Relaxed structures from a DFT study of interstitial Pt in Al2O3 (R-3c)

They can include metastable forms and reference structures, such as a clean host or a free molecule. Learned potentials proposed many of the starting structures, and made any amorphous part.

A periodic cell (Al76O114Pt), relaxed in r2SCAN:
191
Lattice="4.7594 10.9914 -4.332 7.1392 -9.6175 -4.332 -11.8986 -1.3739 -4.332" pbc="T T T"
O -0.735 -1.484 -11.915
O 1.64 0.099 -11.914
O -0.933 1.366 -11.919
Al -0.014 -0.004 -11.078
Al -0.001 -2.742 -10.598
Al -2.378 1.369 -10.586
Al 2.346 1.358 -10.581
O -1.638 -5.335 -9.797
O 0.922 -4.101 -9.787
O 3.112 -2.834 -9.755
O 0.726 -1.258 -9.751
O -1.467 -0.007 -9.752
O -3.839 -4.123 -9.742
O -1.645 -2.848 -9.739
O -4.027 -1.279 -9.741
O 5.487 -1.264 -9.737
O 3.301 0.004 -9.75
O -4.012 1.247 -9.73
O 0.696 1.252 -9.749
O 5.492 1.258 -9.712
O -1.655 2.858 -9.747
O -3.826 4.122 -9.732
O 0.867 4.129 -9.745
O -1.66 5.389 -9.743
O 2.953 2.801 -9.624
Al -4.755 -5.5 -8.901
Al 0.046 -5.503 -8.918
Al -2.379 -1.375 -8.907
Al 2.374 -1.35 -8.909
Al 7.141 -1.366 -8.899
Al -4.744 2.74 -8.906
Al -0.021 2.744 -8.901
Al -2.389 6.869 -8.899
Al 4.71 2.689 -8.696
Al 2.429 -4.063 -8.478
Al -4.78 -8.253 -8.427
Al -2.38 -4.12 -8.442
Al -4.754 -0.021 -8.412
Al -0.003 0.015 -8.437
Al 4.77 -0.024 -8.416
Al 9.514 0.004 -8.419
Al -2.384 4.125 -8.416
Al 2.322 4.129 -8.374
Al -4.758 8.239 -8.42
O -1.07 -6.859 -8.047
O 1.58 -5.428 -7.767
O -0.931 -9.648 -7.625
O -3.149 -8.393 -7.573
O -5.491 -6.759 -7.584
O -3.323 -5.473 -7.572
O -5.491 -4.232 -7.574
O 4.061 -4.219 -7.6
O -3.098 -2.645 -7.574
O 1.662 -2.609 -7.591
O 6.416 -2.636 -7.572
O -5.671 -1.401 -7.579
O -0.922 -1.355 -7.588
O 3.841 -1.377 -7.578
O 8.602 -1.372 -7.576
O -3.105 -0.127 -7.578
O 1.648 -0.1 -7.589
O 6.414 -0.128 -7.566
O -5.475 1.474 -7.603
O -0.739 1.482 -7.588
O 8.784 1.484 -7.581
O -3.296 2.74 -7.592
O -5.484 4.006 -7.588
O -0.744 4.016 -7.573
O 8.811 4.009 -7.566
O -7.869 5.623 -7.592
O -3.11 5.619 -7.589
O -5.68 6.876 -7.59
O -0.933 6.871 -7.569
O -3.111 8.136 -7.575
O -0.729 -4.21 -7.543
O 4.025 1.436 -7.523
O 1.418 2.747 -7.544
O 6.223 2.693 -7.451
O 3.932 3.973 -7.454
O 1.616 5.623 -7.531
Al 2.452 -6.778 -6.879
Al -2.48 -6.886 -6.759
Al 0.035 -2.647 -6.759
Al -7.136 1.357 -6.838
Al -2.375 1.369 -6.75
Al -4.763 5.494 -6.762
Al -7.131 -6.865 -6.725
Al -4.754 -2.754 -6.735
Al 4.767 -2.749 -6.738
Al 9.527 -2.748 -6.748
Al 7.152 1.34 -6.705
Al 2.36 1.37 -6.719
Al -0.023 5.498 -6.717
Al 4.763 5.482 -6.725
Al -2.381 9.622 -6.735
Pt 0.13 -7.227 -6.528
Al 2.393 -9.602 -6.27
Al 4.778 -5.481 -6.261
Al -7.142 -1.403 -6.274
Al -2.376 -1.38 -6.259
Al 2.402 -1.371 -6.253
Al 7.141 -1.389 -6.253
Al -9.502 2.745 -6.253
Al -4.74 2.749 -6.271
Al -0.001 2.752 -6.251
Al -2.381 6.878 -6.259
Al -4.784 -5.477 -6.246
Al 4.768 2.731 -6.157
Al 2.373 6.86 -6.218
Al 7.137 6.873 -6.229
Al -0.255 -5.124 -6.022
O -8.61 1.253 -5.56
O -6.375 0.064 -5.475
O -6.403 2.6 -5.472
O -3.981 4.248 -5.481
O 3.093 -8.111 -5.423
O 5.68 -6.867 -5.418
O 3.103 -5.602 -5.447
O 7.887 -5.613 -5.402
O -8.791 -4.013 -5.407
O -4.069 -3.993 -5.394
O 5.499 -4.011 -5.413
O 0.777 -3.908 -5.365
O -6.229 -2.751 -5.407
O -1.448 -2.756 -5.404
O 3.311 -2.752 -5.413
O -8.794 -1.505 -5.423
O -4.017 -1.503 -5.417
O 0.735 -1.454 -5.423
O 5.491 -1.495 -5.413
O -1.636 0.101 -5.423
O 3.102 0.098 -5.408
O 5.686 1.344 -5.369
O -3.806 1.365 -5.447
O 0.919 1.373 -5.41
O -1.635 2.631 -5.421
O 3.102 2.616 -5.376
O 0.722 4.238 -5.406
O 5.491 4.236 -5.387
O -1.454 5.507 -5.414
O 3.299 5.504 -5.391
O 0.724 6.768 -5.393
O 5.483 6.764 -5.399
O 3.106 8.358 -5.416
O 0.922 9.625 -5.411
O -1.822 -5.531 -5.331
O 0.888 -6.78 -4.83
Al 4.751 -8.248 -4.587
Al -9.544 -0.027 -4.591
Al -4.711 -0.025 -4.603
Al 0.006 0.011 -4.571
Al 4.755 -0.023 -4.571
Al -2.361 4.124 -4.594
Al 2.37 4.123 -4.567
Al 4.757 8.249 -4.573
Al -2.464 -4.06 -4.498
Al 2.422 -4.135 -4.541
Al -7.155 1.259 -4.31
Al 4.769 -2.751 -4.09
Al -4.797 -2.745 -4.078
Al 0.016 -2.722 -4.054
Al -2.357 1.359 -4.107
Al 2.375 1.369 -4.081
Al 0.007 5.502 -4.078
Al 4.762 5.509 -4.085
Al 2.418 -6.903 -4.003
O -5.339 1.18 -3.364
O -3.248 -0.028 -3.263
O 4.041 1.229 -3.282
O -0.72 1.261 -3.252
O -3.049 2.867 -3.283
O 1.641 2.862 -3.258
O 3.837 4.124 -3.265
O 1.705 -5.348 -3.161
O -0.918 -4.124 -3.243
O 3.86 -4.12 -3.248
O -3.129 -2.851 -3.231
O 1.663 -2.843 -3.232
O -5.49 -1.276 -3.24
O -0.723 -1.261 -3.241
O 4.032 -1.277 -3.248
O 1.459 0 -3.243
O -0.904 4.129 -3.243
O 1.652 5.384 -3.246
Al -2.374 -1.375 -2.396
Al 2.38 -1.374 -2.4
Al 0.007 2.749 -2.412
Al -0.003 -0.002 -1.925
O 0.916 -1.371 -1.081
O -1.65 -0.111 -1.081
O 0.713 1.479 -1.086
